Relaxed surfaces of NbSiSb (P4/nmm)

Miller indices refer to the conventional cell with roughly a = 3.6 Å, c = 8.2 Å. A slab's termination, or an adsorbate's site, needn't be the most stable one. Unless it was free, the lattice is the bulk crystal's, which may come from another functional.

A (001) slab (4 Nb, 4 Sb and 4 Si atoms), relaxed in r2SCAN:
12
Lattice="3.6553 0 0 0 3.6553 0 0 0 29.2936" pbc="T T F"
Sb 2.741 2.741 7.323
Nb 0.914 0.914 8.585
Si 2.741 0.914 10.525
Si 0.914 2.741 10.525
Nb 2.741 2.741 12.499
Sb 0.914 0.914 13.69
Sb 2.741 2.741 15.604
Nb 0.914 0.914 16.794
Si 2.741 0.914 18.769
Si 0.914 2.741 18.769
Nb 2.741 2.741 20.709
Sb 0.914 0.914 21.971
